Relaxed surfaces of Er2CoGa3 (P63/mmc)

Miller indices refer to the conventional cell with roughly a = 8.7 Å, c = 6.9 Å. A slab's termination, or an adsorbate's site, needn't be the most stable one. Unless it was free, the lattice is the bulk crystal's, which may come from another functional.

A (10-11) slab (16 Co, 32 Er and 48 Ga atoms), relaxed in r2SCAN:
96
Lattice="8.6784 0 0 -4.3392 10.1902 0 0 0 34.4447" pbc="T T F"
Ga 0 6.684 8.031
Ga 2.273 1.654 8.205
Ga 6.405 1.654 8.205
Er 0 3.496 8.3
Er 4.339 3.683 8.264
Er -2.006 8.809 8.282
Er 2.006 8.809 8.282
Ga 0 0.495 8.727
Co 4.339 7.03 8.831
Ga -2.22 5.777 8.86
Ga 2.22 5.777 8.86
Co 4.339 0.642 9.078
Ga 2.207 3.495 10.267
Ga 6.471 3.495 10.267
Co 4.339 8.818 10.29
Ga 0 8.902 10.538
Er 0 5.736 10.941
Er 1.94 0.563 11.036
Er 6.739 0.563 11.036
Ga -2.287 7.677 10.996
Ga 2.287 7.677 10.996
Co 4.339 2.735 11.189
Er 4.339 5.487 11.165
Ga 0 2.899 11.581
Ga 4.339 0.82 12.731
Co 0 0.956 13.022
Ga -2.238 6.223 13.238
Ga 2.238 6.223 13.238
Er 4.339 8.373 13.196
Er 2.428 3.151 13.318
Er 6.25 3.151 13.318
Er 0 8.137 13.396
Ga 0 4.868 13.69
Co 4.339 5.152 13.891
Ga 2.11 0.263 14.049
Ga 6.568 0.263 14.049
Ga -2.236 8.138 15.326
Ga 2.236 8.138 15.326
Co 0 3.253 15.514
Ga 4.339 3.531 15.715
Er 4.339 0.266 15.96
Ga 2.105 2.176 16.134
Ga 6.574 2.176 16.134
Er -1.904 5.247 16.064
Er 1.904 5.247 16.064
Er 0 0.046 16.15
Co 4.339 7.428 16.348
Ga 0 7.591 16.65
Ga 4.339 5.453 17.797
Co 0 5.615 18.098
Ga 2.105 0.678 18.312
Ga 6.574 0.678 18.312
Er 0 2.808 18.296
Er -2.435 7.796 18.383
Er 2.435 7.796 18.383
Er 4.339 2.587 18.487
Ga 0 9.512 18.731
Co 4.339 9.791 18.933
Ga 2.103 4.905 19.121
Ga 6.576 4.905 19.121
Ga 2.11 2.59 20.397
Ga 6.568 2.59 20.397
Co 0 7.892 20.556
Ga 4.339 8.176 20.757
Er 4.339 4.907 21.051
Er -1.911 9.892 21.128
Er 1.911 9.892 21.128
Er 0 4.671 21.25
Ga -2.102 6.821 21.208
Ga 2.102 6.821 21.208
Co 0 1.898 21.424
Ga 4.339 2.034 21.715
Ga 4.339 10.144 22.864
Co 4.339 0.118 23.257
Er 0 7.556 23.281
Er 1.939 2.29 23.411
Er 6.739 2.29 23.411
Ga -2.052 5.366 23.45
Ga 2.052 5.366 23.45
Er 4.339 7.307 23.505
Ga 4.339 4.141 23.908
Co 0 4.226 24.155
Ga -2.132 9.548 24.179
Ga 2.132 9.548 24.179
Co 4.339 2.212 25.369
Co 0 6.013 25.615
Ga -2.119 7.266 25.586
Ga 2.119 7.266 25.586
Ga 0 2.362 25.722
Er 4.339 9.548 26.146
Ga 2.273 1.2 26.242
Ga 6.405 1.2 26.242
Er 2.334 4.235 26.164
Er 6.344 4.235 26.164
Er 0 9.36 26.183
Ga 4.339 6.36 26.416

A (0001) slab (16 Co, 32 Er and 48 Ga atoms), relaxed in r2SCAN with the first 48 atoms held:
96
Lattice="8.6784 0 0 0 15.0315 0 0 0 27.627" pbc="T T F"
Er 0 0 11.081
Er 4.339 0.311 11.081
Er 2.439 3.603 11.081
Er 6.24 3.603 11.081
Er 4.339 7.516 11.081
Er 0 7.826 11.081
Er 1.901 11.118 11.081
Er 6.778 11.118 11.081
Ga 0 2.584 12.497
Ga 2.102 6.224 12.497
Ga 6.577 6.224 12.497
Ga 4.339 10.099 12.497
Ga 2.237 13.74 12.497
Ga 6.441 13.74 12.497
Co 4.339 2.505 12.823
Co 0 5.011 12.779
Co 0 10.021 12.823
Co 4.339 12.526 12.779
Ga 2.237 1.292 13.106
Ga 6.441 1.292 13.106
Ga 4.339 4.932 13.106
Ga 2.102 8.808 13.106
Ga 6.577 8.808 13.106
Ga 0 12.448 13.106
Er 0 0 14.521
Er 1.901 3.913 14.521
Er 6.778 3.913 14.521
Er 0 7.205 14.521
Er 4.339 7.516 14.521
Er 2.439 11.429 14.521
Er 6.24 11.429 14.521
Er 4.339 14.721 14.521
Ga 2.237 1.292 15.937
Ga 6.441 1.292 15.937
Ga 4.339 4.932 15.937
Ga 2.102 8.808 15.937
Ga 6.577 8.808 15.937
Ga 0 12.448 15.937
Co 4.339 2.505 16.22
Co 0 10.021 16.22
Co 0 5.011 16.264
Co 4.339 12.526 16.264
Ga 0 2.584 16.546
Ga 2.102 6.224 16.546
Ga 6.577 6.224 16.546
Ga 4.339 10.099 16.546
Ga 2.237 13.74 16.546
Ga 6.441 13.74 16.546
Er 4.339 7.512 7.661
Er 0 15.028 7.661
Er 1.908 3.912 7.755
Er 6.771 3.912 7.755
Er 0 7.203 7.751
Er 2.431 11.428 7.755
Er 6.247 11.428 7.755
Er 4.339 14.719 7.751
Ga 2.228 1.285 8.926
Ga 6.45 1.285 8.926
Ga 4.339 4.944 8.934
Ga 2.111 8.801 8.926
Ga 6.568 8.801 8.926
Ga 0 12.459 8.934
Co 4.339 2.505 9.297
Co 0 5.009 9.293
Co 0 10.02 9.297
Co 4.339 12.524 9.293
Ga 0 2.557 9.63
Ga 2.121 6.237 9.634
Ga 6.557 6.237 9.634
Ga 4.339 10.072 9.63
Ga 2.218 13.752 9.634
Ga 6.461 13.752 9.634
Er 2.419 3.609 17.941
Er 6.259 3.609 17.941
Er 1.92 11.124 17.941
Er 6.759 11.124 17.941
Er 4.339 0.304 17.968
Er 0 7.82 17.968
Er 0 0.005 18.055
Er 4.339 7.521 18.055
Co 0 5.007 18.82
Co 4.339 12.522 18.82
Ga 0 2.627 19.417
Ga 2.058 6.196 19.413
Ga 6.621 6.196 19.413
Ga 4.339 10.142 19.417
Ga 2.281 13.712 19.413
Ga 6.397 13.712 19.413
Co 4.339 2.53 19.636
Co 0 10.046 19.636
Ga 2.217 1.273 19.699
Ga 6.461 1.273 19.699
Ga 4.339 4.977 19.699
Ga 2.122 8.789 19.699
Ga 6.556 8.789 19.699
Ga 0 12.493 19.699

A (11-21) slab (16 Co, 32 Er and 48 Ga atoms, net moment 2.3 μB), relaxed in r2SCAN:
96
Lattice="11.0756 0 0 -0.8754 11.0409 0 0 0 30.1718" pbc="T T F"
Ga 3.243 5.44 7.871
Ga 9.781 4.932 8.061
Ga 5.675 6.76 8.136
Er 8.412 7.693 8.642
Er 8.647 2.249 8.718
Co 0.734 6.177 8.664
Er 3.159 8.197 8.714
Er 3.136 2.403 8.985
Ga 0.254 3.25 9.304
Ga 7.434 5.016 9.356
Ga 1.638 10.564 9.415
Ga 0.212 8.429 9.583
Ga 7.414 10.27 9.572
Co 2.142 4.725 9.722
Co 5.627 8.564 9.711
Ga 6.071 2.789 9.807
Er 4.533 11.021 10.32
Er 10.913 0.273 10.375
Er 4.678 5.452 10.587
Er 10.164 5.754 10.89
Ga 1.931 6.674 11.11
Ga 9.176 8.611 11.242
Ga 7.9 1.218 11.317
Co 7.576 6.662 11.269
Co 4.246 2.859 11.413
Ga 4.094 8.229 11.531
Ga 2.812 0.907 11.602
Ga 9.983 2.782 11.629
Er 1.675 3.726 12.162
Er 7.237 3.963 12.321
Er 1.066 9.251 12.339
Er 6.616 9.469 12.514
Ga 5.842 6.596 13.046
Ga 0.669 1.115 13.13
Ga 3.701 10.322 13.097
Co 6.381 0.927 13.207
Co 9.836 4.552 13.313
Ga 4.46 4.335 13.384
Ga 0.586 6.192 13.433
Ga 9.506 9.937 13.456
Er 8.74 7.076 13.923
Er 8.963 1.527 14.186
Er 3.208 7.269 14.152
Er 3.424 1.718 14.404
Ga 6.213 2.73 14.862
Ga 2.346 4.558 14.946
Ga 0.224 8.286 14.976
Co 0.852 2.619 15.077
Co 7.699 9.946 15.095
Ga 8.327 4.279 15.196
Ga 6.205 8.007 15.226
Ga 2.338 9.835 15.31
Er 5.127 10.846 15.767
Er 5.342 5.295 16.019
Er -0.412 11.037 15.986
Er -0.189 5.488 16.249
Ga 10.121 2.628 16.715
Ga 7.965 6.372 16.739
Ga 4.091 8.23 16.788
Co 9.79 8.012 16.859
Ga 8.757 0.409 17.041
Co 3.046 0.597 16.965
Ga 4.85 2.242 17.074
Ga 2.709 5.968 17.126
Er 1.935 3.095 17.658
Er 7.485 3.314 17.833
Er 1.314 8.601 17.85
Er 6.876 8.839 18.01
Ga 9.644 9.783 18.543
Ga 6.614 0.617 18.569
Ga 4.457 4.336 18.641
Co 4.305 9.706 18.759
Ga 1.526 0.305 18.855
Ga 10.451 3.954 18.93
Co 0.975 5.902 18.903
Ga 6.62 5.89 19.061
Er 9.463 6.811 19.282
Er 3.873 7.112 19.585
Er 9.589 1.25 19.797
Er 4.018 1.544 19.851
Co 6.409 7.839 20.45
Ga 2.48 9.775 20.365
Co 2.924 4.001 20.461
Ga 1.137 2.295 20.599
Ga 8.339 4.136 20.589
Ga 6.913 2 20.757
Ga 1.117 7.548 20.816
Ga 8.297 9.315 20.868
Er 5.415 10.161 21.187
Er 5.392 4.368 21.458
Er 0.139 4.872 21.53
Co 7.817 6.387 21.507
Er -0.096 10.316 21.454
Ga 2.876 5.804 22.036
Ga 9.846 7.633 22.111
Ga 5.308 7.124 22.301

A (10-10) slab (16 Co, 32 Er and 48 Ga atoms), relaxed in r2SCAN:
96
Lattice="11.0756 0 0 2.5246 10.784 0 0 0 30.3115" pbc="T T F"
Er 4.542 1.259 7.888
Er 2.27 4.13 7.858
Er 10.078 1.534 8.173
Er 5.539 6.704 8.17
Ga 1.857 1.127 8.773
Ga 5.269 3.844 8.772
Ga 10.481 4.337 8.832
Ga 2.712 6.967 8.839
Ga 7.138 1.965 8.912
Ga 5.808 9.672 8.913
Ga 8.638 6.1 9.029
Ga 12.467 9.159 9.037
Co 0.081 0.081 10.116
Co 6.7 5.329 10.114
Ga 8.259 10.535 10.131
Co 8.964 2.836 10.153
Co 4.526 8.097 10.154
Ga 10.022 8.315 10.191
Ga 3.253 2.886 10.259
Ga 1.425 5.185 10.332
Er 8.524 0.185 11.137
Er 7.207 7.907 11.137
Er 11.543 2.581 11.272
Er 4.181 5.528 11.274
Er 2.976 0.199 11.569
Er 5.929 2.535 11.568
Er 9.814 5.543 11.645
Er 12.773 7.881 11.649
Ga 6.976 5.155 12.546
Ga 2.712 10.56 12.548
Ga 8.759 2.917 12.584
Co 10.165 8.132 12.649
Ga 4.492 8.312 12.588
Co 8.135 10.69 12.581
Co 3.365 2.739 12.671
Co 1.295 5.352 12.738
Ga 7.396 1.047 13.814
Ga 8.342 7.029 13.843
Ga 6.619 9.214 13.812
Ga 11.655 9.656 13.842
Ga 1.556 1.63 13.883
Ga 10.877 3.834 13.918
Ga 4.859 4.248 13.882
Ga 3.113 6.458 13.921
Er 4.479 1.335 14.807
Er 11.261 6.75 14.875
Er 7.872 4.051 15.136
Er 3.583 9.434 15.137
Er 10.003 1.34 15.175
Er 5.741 6.741 15.174
Er 9.139 9.425 15.437
Er 2.32 4.056 15.504
Ga 1.94 1.143 16.429
Ga 6.998 1.557 16.393
Ga 5.244 3.761 16.428
Ga 6.211 9.718 16.39
Ga 10.479 4.344 16.498
Ga 8.744 6.52 16.469
Ga 2.705 6.961 16.499
Ga 12.057 9.146 16.468
Co 5.505 0.039 17.573
Co 3.435 2.652 17.639
Ga 9.116 2.474 17.727
Co 12.265 5.485 17.73
Ga 4.832 7.863 17.724
Co 10.235 8.043 17.663
Ga 10.899 0.236 17.765
Ga 6.612 5.615 17.763
Er 0.871 2.856 18.743
Er 3.823 5.192 18.742
Er 7.627 8.294 18.662
Er 10.586 10.633 18.666
Er 6.332 2.811 19.039
Er 5.143 10.646 19.037
Er 9.351 5.206 19.174
Er 2.117 8.267 19.175
Ga 5.374 0.206 19.979
Ga 3.546 2.505 20.052
Ga 10.377 7.861 20.121
Co 0.099 0.062 20.197
Co 8.91 2.556 20.158
Co 6.718 5.31 20.195
Ga 12.14 5.64 20.18
Co 4.798 8.078 20.157
Ga 7.932 7.016 21.274
Ga 11.761 10.074 21.282
Ga 10.736 3.425 21.398
Ga 3.517 6.503 21.398
Ga 7.394 1.054 21.48
Ga 1.53 1.548 21.539
Ga 4.942 4.263 21.538
Ga 6.612 9.208 21.472
Er 7.797 3.857 22.139
Er 3.785 9.471 22.141
Er 2.257 4.132 22.423
Er 4.53 1.26 22.454
